Relaxed structures: amorphous Al0.7Sn0.3O1.65 on GaN

The learned potential PET-MAD made the insulator by melting and quenching. DFT then relaxed each cell, the stacks only partly.

A cell of the glass alone (Al30O71Sn13), relaxed in r2SCAN:
114
Lattice="11.2947 0.147 -0.2764 0.147 11.2649 -0.0013 -0.2764 -0.0013 11.7014" pbc="T T T"
Sn 8.056 2.4 -0.009
O 1.768 8.409 0.049
O 7.883 5.584 0.063
O 6.35 9.745 0.16
Al 10.298 0.413 0.43
O 0.243 1.479 0.506
O 0.985 4.003 0.474
Al 0.807 5.756 0.496
O 9.565 3.667 0.696
O 6.678 3.444 0.984
O 11.232 10.247 0.984
Al 11.217 3.103 1.144
Al 9.232 5.373 1.137
O 10.658 6.288 1.055
O 3.781 9.472 1.133
Al 6.478 5.38 1.249
O 8.98 1.066 1.269
O 4.197 1.036 1.497
O 2.265 6.146 1.513
O 6.121 7.276 1.549
O 3.242 3.514 1.562
Sn 5.347 10.644 1.728
Sn 2.404 8.124 1.907
Sn 5.097 2.729 2.055
O 6.689 0.551 2.175
O 5.128 4.914 2.359
O 8.053 5.591 2.424
Al 3.335 5.044 2.529
O 11.225 2.948 2.845
Al 11.197 10.02 2.775
O 9.482 9.786 3.004
Al 5.538 7.719 3.135
O 3.786 7.38 3.243
Sn 8.363 11.322 3.233
O 1.299 8.885 3.279
O 5.805 9.479 3.363
O 5.874 2.492 3.832
O 0.08 0.062 4.081
Al 10.699 1.897 4.057
Al 7.852 5.844 4.077
O 8.882 1.753 4.155
O 2.821 4.863 4.156
O 6.339 6.704 4.335
Al 7.354 2.676 4.668
O 8.046 4.251 4.773
Al 3.336 7.43 4.992
O 7.442 11.006 5.021
O 2.797 0.699 5.137
Al 5.99 9.808 5.223
O 4.685 8.501 5.427
Al 1.204 0.091 5.515
O 8.828 6.48 5.468
O 1.714 7.226 5.45
Al 3.08 4.643 5.816
O 0.27 1.692 5.949
O 10.233 8.95 5.877
O 7.103 8.581 6.026
O 4.087 6.18 6.145
Al 5.88 7.121 6.064
O 4.278 3.363 6.207
Al 8.802 8.104 6.226
Al 8.442 4.951 6.348
O 6.877 2.342 6.377
O 5.522 11.154 6.433
Sn 4.003 1.36 6.481
Al 7.102 0.563 6.655
Sn 0.715 8.243 6.731
O 1.45 10.057 6.653
O 6.768 5.38 6.84
O 1.789 4.34 7.096
O 9.367 3.863 7.266
Sn 5.789 3.76 7.6
Sn 0.758 2.604 7.655
O 11.168 6.905 7.667
O 8.381 0.408 7.76
O 5.517 7.56 7.791
O 2.503 1.551 7.941
Al 4.028 6.706 7.931
O 8.52 7.864 7.985
O 2.394 7.162 8.241
O 5.046 1.909 8.271
O 4.311 5.054 8.482
Al 6.889 8.404 8.532
O 11.078 1.457 8.617
Sn 1.388 5.558 8.912
Al 9.357 0.981 9.004
Al 9.651 3.933 8.971
O 6.584 9.981 9.039
O 0.148 3.909 9.098
Sn 9.97 7.227 9.269
O 6.391 4.209 9.517
O 8.936 5.49 9.454
Sn 3.651 1.548 9.709
O 8.909 2.561 9.849
O 6.902 7.378 10.014
Al 7.258 5.632 10.098
Al 4.46 4.639 10.213
O 3.904 8.307 10.338
O 10.102 8.811 10.285
O 2.606 4.855 10.402
Al 6.081 10.827 10.415
O 4.216 11.017 10.396
O 10.194 11.362 10.402
Al 0.51 0.915 10.544
O 0.276 6.224 10.493
O 1.902 2.013 10.576
O 1.432 10.561 10.614
O 6.65 1.086 10.783
O 4.178 3.034 10.911
Al 2.928 9.611 11.033
O 5.159 5.773 11.341
Al 0.122 9.458 11.324
Sn 5.467 7.827 11.371
Al 2.336 3.458 11.582

A cell of the glass alone (Al30O71Sn13), relaxed in r2SCAN:
114
Lattice="10.7611 0.1842 -0.2382 0.1842 11.1683 0.2271 -0.2382 0.2271 11.3829" pbc="T T T"
Sn 1.178 1.842 0.015
Sn 9.103 3.738 -0.04
O 1.289 7.997 0.138
O 9.075 9.383 0.204
Sn 0.347 9.894 0.25
O 2.615 5.446 0.263
O 4.459 7.183 0.305
O 2.072 11.106 0.301
O 3.206 2.323 0.562
Al 5.377 5.731 0.69
Sn 8.285 7.449 0.743
O 4.708 10.136 0.792
O 0.062 3.084 1.024
Al 2.686 7.029 1.064
O 5.625 1.869 1.169
O 7.845 3.49 1.44
O 6.812 6.365 1.594
O 5.115 4.526 1.884
O 8.555 0.753 2.121
Al 4.062 1.814 2.069
Al 7.147 1.825 2.13
O 2.803 8.554 2.099
O 0.139 9.841 2.205
O 9.263 7.884 2.351
Al 4.022 9.826 2.386
Al 8.976 9.852 2.378
O 3.257 0.34 2.586
O 7.278 9.524 2.68
Sn 7.073 4.796 2.855
O 2.939 5.927 2.93
Al 1.328 8.858 3.059
Al 4.103 4.694 3.32
O 3.797 2.923 3.418
O 0.809 7.26 3.444
Al 9.679 0.845 3.507
O 0.523 1.134 3.474
O 7.081 2.945 3.572
O 6.152 0.654 3.668
Al 9.928 6.96 3.72
Al 1.991 0.38 3.87
O 8.684 5.521 3.874
O 4.729 9.383 4.03
Al 6.444 10.014 4.108
O 9.64 10.271 4.085
O 5.588 5.156 4.267
O 2.119 9.781 4.321
Al 1.941 6.122 4.404
O 8.946 1.609 5.028
O 8.991 7.763 5.033
Sn 6.855 1.804 5.144
O 2.7 1.221 5.229
Al 3.509 2.768 5.186
O 2.928 4.503 5.283
O 0.299 5.798 5.269
Al 3.398 8.9 5.395
O 2.529 7.31 5.616
Al 9.192 9.461 5.577
O 7.348 9.945 5.669
O 5.249 2.908 5.835
Sn 8.509 6.009 5.898
Al 5.864 4.85 5.979
O 7.585 4.13 6.304
O 6.64 6.583 6.261
O 0.053 8.725 6.54
Al 9.681 1.176 6.58
O 4.747 8.704 6.704
O 2.65 9.942 6.789
O 0.626 0.683 6.889
Al 2.478 0.917 7.018
O 6.692 1.113 7.012
Sn 0.82 6.864 6.958
O 9.273 10.688 7.003
O 4.293 0.402 7.232
O 3.205 2.661 7.204
Al 3.13 4.459 7.199
O 4.712 5.215 7.226
O 9.699 6.27 7.434
Al 7.518 10.586 7.45
Al 5.993 7.721 7.463
Al 5.028 1.942 7.695
O 1.768 5.306 7.849
Al 4.099 9.918 7.812
Sn 0.936 9.92 7.925
O 9.066 1.994 8.01
O 7.05 8.989 8.151
Sn 7.852 3.609 8.364
O 5.858 3.317 8.54
O 1.434 7.984 8.57
O 7.314 5.547 8.72
Al 5.416 5.246 8.95
O 2.396 11.192 8.934
O 5.197 7.061 8.972
Al 9.122 6.127 9.295
O 7.93 10.954 9.309
O 9.421 4.318 9.412
O 3.676 4.385 9.392
O 4.349 9.553 9.521
Al 8.657 1.172 9.601
O 9.154 7.933 9.557
O 4.527 1.468 9.665
O -0.04 9.73 9.67
O 1.279 3.032 9.755
Al 7.976 9.253 9.789
Sn 1.753 4.939 9.936
O 0.174 6.107 9.962
Al 0.251 7.86 9.951
O 7.761 2.541 10.276
Al 5.054 8.182 10.338
Sn 3.577 11.115 10.607
O 10.014 1.028 10.698
Sn 4.641 3.102 10.801
O 5.66 4.87 10.777
O 6.725 8.429 10.811
O 8.694 5.999 11.232

A cell of the glass alone (Al30O71Sn13), relaxed in r2SCAN:
114
Lattice="11.0691 0.0789 -0.0505 0.0789 10.9633 0.1238 -0.0505 0.1238 11.0284" pbc="T T T"
O 2.026 1.486 0.179
Al 6.779 0.428 0.302
O 5.846 1.909 0.281
O 8.513 3.884 0.343
Sn 5.72 7.981 0.291
Al 0.959 2.954 0.691
O 2.39 9.435 0.688
Al 0.508 5.927 0.811
Al 9.861 1.052 0.867
O 10.745 7.624 0.9
O 3.385 4.044 0.98
O 7.034 6.426 0.957
Al 5.02 3.217 1.211
O 10.976 4.458 1.227
Al 1.854 10.976 1.245
O 11.136 10.752 1.251
O 4.46 7.073 1.67
O 1.943 6.17 1.787
Al 10.737 9.12 1.847
Al 9.408 3.921 1.981
Al 3.723 5.459 2.013
O 6.823 0.204 2.095
O 9.577 2.068 2.285
O 5.41 4.571 2.304
O 6.251 8.628 2.318
O 4.497 1.966 2.407
O 1.288 2.439 2.522
Al 6.718 5.692 2.549
O 9.233 9.529 2.609
O 2.408 0.147 2.787
O 8.315 5.097 2.888
Al 7.527 9.681 2.887
Al 2.879 1.861 3.121
Al 5.907 1.213 3.186
O 0.726 8.708 3.248
Al 4.866 7.972 3.296
Sn 1.81 6.995 3.62
O 10.276 4.015 3.692
O 3.16 8.45 3.72
O 3.382 5.638 3.784
Sn 10.827 2.093 3.929
O 6.941 2.369 3.887
O 6.047 6.524 4.029
Al 1.802 9.961 4.118
O 0.118 10.935 4.346
O 8.77 7.456 4.473
O 5.106 0.417 4.587
Sn 9.437 5.544 4.618
O 3.228 2.632 4.66
O 7.729 9.679 4.676
O 0.48 6.267 4.847
O 5.444 8.703 4.859
Sn 9.757 9.563 4.878
Al 7.064 7.897 5.084
Al 7.798 2.661 5.345
Sn 4.608 5.417 5.372
O 9.406 1.849 5.505
O 2.775 10.333 5.537
O 0.739 2.662 5.638
Al 4.515 9.934 5.627
Sn 4.922 2.039 5.781
O 5.71 3.857 5.778
O 8.282 4.237 5.938
O 0.279 8.691 5.885
Al 2.332 2.966 6.315
O 6.856 1.601 6.461
O 9.844 5.955 6.527
O 3.932 6.89 6.472
O 3.199 4.455 6.617
Al 0.158 6.941 6.605
O 7.092 7.121 6.629
O 3.357 1.623 6.926
O 9.41 10.235 6.888
O 0.716 0.27 7.225
Sn 10.717 2.036 7.184
Al 2.691 10.843 7.315
O 4.517 10.277 7.354
Al 8.875 4.873 7.488
O 1.201 5.864 7.617
Al 2.979 5.953 7.617
Al 0.162 9.547 7.63
Sn 7.807 0.327 7.665
O 2.018 9.094 7.846
O 10.43 7.975 7.898
O 1.387 2.835 8.066
O 6.863 9.615 8.096
O 10.113 3.893 8.351
Sn 7.507 7.729 8.403
O 9.201 1.517 8.462
O 8.342 5.873 8.84
Al 0.652 4.65 8.885
O 2.741 0.316 9.025
O 6.113 0.922 8.959
Al 5.365 10.212 8.98
O 7.325 3.392 9.183
O 3.326 5.847 9.286
O 3.937 2.862 9.387
Al 2.379 2.011 9.453
Al 5.725 2.605 9.608
O 6.117 6.967 9.649
O 0.271 9.56 9.656
O 4.331 8.926 9.811
Sn 2.373 9.411 9.784
Sn 10.359 7.921 9.867
Al 8.89 2.698 9.962
O 8.5 8.419 9.984
O 0.193 6.043 10.081
O 1.634 3.905 10.225
Al 3.497 4.428 10.203
Sn 7.156 5.243 10.391
O 5.38 4.346 10.628
O 10.526 2.379 10.811
O 6.263 9.983 10.799
O 8.353 1.093 10.928

A cell of the glass alone (Al30O71Sn13), relaxed in r2SCAN:
114
Lattice="11.3772 -0.1575 -0.1214 -0.1575 11.1417 0.101 -0.1214 0.101 11.0323" pbc="T T T"
O 8.823 1.661 0.064
Al 7.629 6.785 0.195
O 1.918 2.208 0.292
Sn 10.441 6.978 0.404
O 0.437 8.458 0.387
O 4.781 5.982 0.456
Sn 8.802 3.653 0.585
O 8.941 5.694 0.721
O 6.928 4.096 0.919
Al 5.256 4.344 0.94
Al 0.279 2.744 1
O 2.264 10.594 0.982
O 11.299 0.885 1.191
O 8.567 9.997 1.374
Al 2.981 3.046 1.49
O 6.881 7.673 1.518
Al 1.543 9.056 1.521
O 5.037 10.645 1.558
Sn 4.76 7.542 1.741
Sn 9.532 0.559 1.83
Al 3.589 0.041 2.031
O 10.262 3.389 2.043
O 1.396 3.721 2.083
O 4.142 4.13 2.293
O 0.022 6.248 2.261
O 9.54 7.887 2.322
O 2.893 8.152 2.272
O 3.607 1.7 2.486
O 8.166 1.741 2.582
Al 7.945 8.626 2.731
Al 0.096 4.598 2.905
O 0.796 9.323 3.152
O 5.368 8.667 3.304
Al 5.609 10.39 3.287
O 4.873 6.236 3.353
Sn 11.01 7.56 3.542
O 7.357 10.135 3.636
O 3.565 10.485 3.718
O 9.932 0.026 3.957
O 5.865 0.807 3.97
Al 4.208 4.726 3.97
Al 4.432 1.765 4.15
Sn 8.004 0.916 4.318
O 7.69 7.559 4.321
Sn 2.52 8.919 4.378
O 1.362 7.192 4.553
O 5.149 3.359 4.708
O 2.581 4.562 4.717
O -0.055 4.816 4.7
Sn 5.715 7.34 4.798
O 10.031 8.272 5.193
O 3.172 1.625 5.297
O 9.414 2.473 5.299
Al 1.335 5.776 5.593
O 4.037 8.356 5.605
Sn 10.557 10.172 5.638
Al 2.625 3.132 5.828
Al 10.76 3.448 5.788
O 5.177 5.656 5.839
O 1.273 9.627 5.899
Al 8.225 8.197 5.971
O 7.35 1.294 6.109
Al 5.605 3.886 6.406
O 6.471 8.223 6.442
O 0.987 3.078 6.498
O 8.542 9.936 6.526
O 7.406 4.005 6.723
O 2.541 6.128 6.819
O 11.086 0.29 6.928
Al 8.52 2.605 6.864
O 3.773 3.856 6.987
O 0.162 6.262 7.056
Al 4.955 8.939 7.162
Al 7.654 -0.003 7.285
O 8.701 6.915 7.309
Al 4.171 5.863 7.385
O 10.095 3.54 7.496
O 5.884 10.482 7.643
O 3.527 10.049 7.654
Sn 1.735 9.145 7.841
Al 10.446 7.142 7.854
O 10.913 8.874 7.852
O 5.188 2.003 8.1
Al 4.689 0.328 8.164
O 8.474 1.354 8.199
O 5.588 4.776 8.159
O 4.624 7.479 8.155
Al 0.786 2.738 8.262
Sn 7.463 5.498 8.257
Al 1.652 5.958 8.375
Al 10.857 10.614 8.599
O 2.437 2.092 8.701
O 0.87 4.415 8.889
Sn 4.046 3.41 8.991
O 1.795 7.604 8.985
O 11.23 1.402 9.138
Al 10.431 4.474 9.119
O 3.414 5.468 9.127
O 1.163 10.498 9.257
O 8.576 4.376 9.423
O 10.546 6.274 9.439
Al 9.502 1.301 9.621
O 9.479 10.633 9.73
O 6.556 6.572 9.781
O 4.162 0.151 9.896
Al 4.678 6.923 9.857
Sn 2.199 0.737 10.226
O 6.688 10.199 10.229
O 10.587 3.572 10.645
O 8.709 8.057 10.58
Al 8.271 9.752 10.688
O 4.501 8.5 10.872
Al 5.124 10.191 10.907
O 4.16 3.325 10.992

A cell of the glass alone (Al30O71Sn13), relaxed in r2SCAN:
114
Lattice="11.2137 -0.1683 -0.1538 -0.1683 11.3378 0.0355 -0.1538 0.0355 11.3905" pbc="T T T"
O 6.597 4.051 0.042
O 9.768 8.227 -0.028
O 0.671 1.289 0.147
O 7.198 6.902 0.609
Al 8.297 8.366 0.739
Sn -0.002 2.929 0.847
O 9.159 3.21 0.782
O 7.401 9.853 0.821
O 5.952 0.424 0.933
Al 4.139 0.539 0.969
Al 4.246 6.141 1.006
O 2.705 6.902 0.982
O 4.066 2.297 1.206
O 1.597 4.134 1.15
Al 5.571 3.275 1.268
O 4.434 4.579 1.86
Sn 1.122 6.054 1.947
O 8.711 0.739 2.079
Al 2.936 3.499 2.205
O 3.344 10.805 2.192
O 5.166 6.991 2.306
Al 8.772 2.428 2.384
Al 6.973 6.852 2.365
Sn 6.999 11.014 2.44
O 6.783 2.813 2.505
O 8.429 7.97 2.532
O 10.677 2.635 2.608
O 10.573 5.455 2.695
O 0.77 7.875 2.748
O 2.178 2.409 3.269
O 2.463 5.146 3.416
Sn 10.258 7.639 3.439
O 7.357 5.617 3.483
O 5.751 10.011 3.618
Al 10.443 4.006 3.723
O 8.824 3.312 3.984
Sn 4.444 6.202 4.043
Sn 3.725 10.625 4.061
Sn 6.903 3.781 4.306
O 10.364 9.598 4.318
O 8.025 0.163 4.646
O 4.973 4.423 4.721
O 5.935 7.364 4.809
O 1.992 9.782 4.839
O 3.892 0.989 4.914
Al 2.486 1.986 4.868
O 9.719 6.679 5.053
O 2.918 6.799 5.112
Al 8.925 10.206 5.161
O 0.243 4.414 5.26
Al 1.942 5.145 5.285
O 7.858 8.847 5.261
Al 6.077 9.173 5.321
Sn 7.785 6.756 5.426
O 4.19 9.177 5.476
O 6.209 2.36 5.588
Al 6.95 0.793 5.921
O 2.713 3.505 5.88
O 7.29 4.875 5.974
Al 2.642 8.326 5.977
Sn 0.505 10.448 5.952
O 1.38 1.101 6.105
O 5.712 10.821 6.224
O 9.879 10.606 6.638
O 1.312 6.018 6.748
Sn 4.771 3.553 6.753
O 1.009 8.653 6.832
Al -0.061 4.865 7.033
O 6.111 8.674 7.194
O 9.538 3.919 7.313
Al 4.679 9.702 7.263
O 7.83 0.928 7.455
O 4.394 5.325 7.531
O 8.045 6.738 7.452
Al 1.878 2.229 7.555
O 3.493 8.12 7.593
O 3.703 2.228 7.825
O 0.681 3.476 7.944
Sn 7.84 4.75 7.932
Al 0.914 7.249 8.038
O 6.367 3.361 8.104
O 10.822 5.87 8.329
Al 7.201 8.036 8.355
O 3.741 10.636 8.387
Sn 9.014 11.057 8.525
O 10.491 1.252 8.667
Al 10.216 2.941 8.668
O 8.642 9.012 8.836
Al 7.063 1.755 8.895
Sn 4.062 6.691 8.92
O 1.949 1.141 9
Al 3.831 0.935 9.129
O 6.102 6.997 9.267
O 8.441 2.853 9.408
O 2.028 6.172 9.413
O 0.578 8.234 9.56
O 10.656 10.401 9.64
O 5.569 1.184 9.651
O 7.938 0.357 9.937
Al 0.526 0.722 9.928
O 7.988 5.329 9.905
Al 0.381 5.424 9.948
Al 10.215 8.733 9.856
O 5.655 9.673 10.049
Al 3.943 9.823 10.004
O 10.844 3.725 10.193
O 3.267 8.261 10.263
Al 6.425 5.903 10.661
Al 8.094 3.807 10.834
O 4.616 5.841 10.787
Al 1.76 7.459 10.762
Al 6.398 11.015 10.849
O 3.36 11.306 10.806
O 0.353 6.409 11.397

A cell of the glass alone (Al30O71Sn13), relaxed in r2SCAN:
114
Lattice="11.0842 0.0181 -0.0863 0.0181 11.3489 0.1303 -0.0863 0.1303 10.8068" pbc="T T T"
O 10.376 6.093 0.013
O 2.558 8.888 0.374
O 3.895 4.221 0.518
Sn 5.929 4.276 0.569
Al 3.121 2.633 0.737
O 7.864 4.992 0.738
O 4.723 7.142 0.738
Al 5.595 8.757 0.655
Al 8.281 9.962 0.75
O 4.833 10.438 0.712
O 10.102 10.329 0.867
O 1.368 11.171 0.977
O 1.851 6.001 1.056
Al 0.154 2.442 1.385
O 7.62 0.161 1.489
O 10.643 4.086 1.589
O 0.045 7.847 1.69
O 7.015 8.891 1.725
O 4.313 1.788 1.811
Al 0.164 5.848 1.788
Sn 3.128 7.409 1.888
O 1.847 2.397 1.995
Al 8.984 4.506 2.007
Sn 5.597 0.216 2.223
Sn 0.582 9.708 2.158
O 10.348 1.419 2.491
O 5.782 4.367 2.546
Al 8.465 1.275 2.636
O 8.25 3.091 2.671
O 9.487 5.98 2.788
O 4.651 8.59 2.915
O 2.135 8.767 3.032
O 3.634 5.949 3.244
O 6.574 1.495 3.447
O 3.772 11.13 3.366
Sn 2.89 1.564 3.469
Al 6.478 8.588 3.456
Al 6.709 3.195 3.551
O 0.745 5.708 3.686
Al 5.322 5.476 3.94
O 6.249 10.329 3.923
O 8.88 0.265 4.027
O 0.089 10.127 4.042
Al 10.699 0.572 4.082
Al 10.279 6.181 4.314
O 6.114 7.04 4.269
Sn 3.594 9.445 4.457
O 1.3 1.152 4.564
O 3.912 2.654 4.713
O 6.591 4.4 4.796
Sn 2.391 5.869 4.826
O 7.953 8.89 4.773
Al 7.68 10.664 4.964
O 10.552 7.718 5.184
O 2.224 7.771 5.356
Al 0.818 8.953 5.384
O 8.574 2.861 5.637
O 4.447 5.65 5.577
O 9.129 5.683 5.6
O 2.226 10.207 5.69
O 10.508 0.779 5.929
Al 7.91 4.398 5.956
Al 5.397 7.13 6.048
O 4.764 8.802 6.032
O 4.547 0.24 6.082
Sn 8.703 7.672 6.136
Al 4.059 1.906 6.279
O 2.22 4.735 6.371
Al 8.983 1.447 6.463
O 7.939 11.38 6.567
Sn 1.208 0.23 6.704
O 7.005 6.797 6.705
O 0.301 9.686 6.953
O 2.543 1.623 7.221
Al 3.806 4.86 7.223
O 4.749 3.181 7.318
O 7.111 4.304 7.567
Sn 5.007 10.26 7.566
O 4.839 6.446 7.792
O 6.817 9.517 7.768
O 9.095 8.509 7.871
O 0.061 2.431 8.115
Al 6.615 5.869 8.221
O 6.004 0.649 8.317
O 8.401 1.733 8.254
Al 10.46 9.499 8.291
Al 7.717 11.172 8.437
Sn 6.402 2.607 8.464
Sn 1.861 2.735 8.796
O 2.919 4.438 8.759
O 3.422 9.716 8.844
O 9.765 10.948 8.952
Al 9.79 2.609 9.131
O 7.882 6.668 9.117
Al 7.588 8.551 9.246
O 1.24 11.269 9.207
O 9.156 4.13 9.356
O 0.368 8.515 9.537
O 2.89 6.847 9.57
Al 2.168 8.437 9.55
O 5.661 5.453 9.731
Al 4.689 6.941 9.672
O 5.83 8.314 9.788
O 7.447 10.372 9.996
O 3.115 1.639 10.107
Al 8.806 5.577 10.135
Al 10.885 11.45 10.347
O 6.263 2.746 10.404
Al 2.451 5.187 10.422
O 10.449 1.803 10.595
O 1.476 3.616 10.614
Sn 2.916 10.991 10.552
O 8.74 8.497 10.668
Al 10.35 7.953 10.797
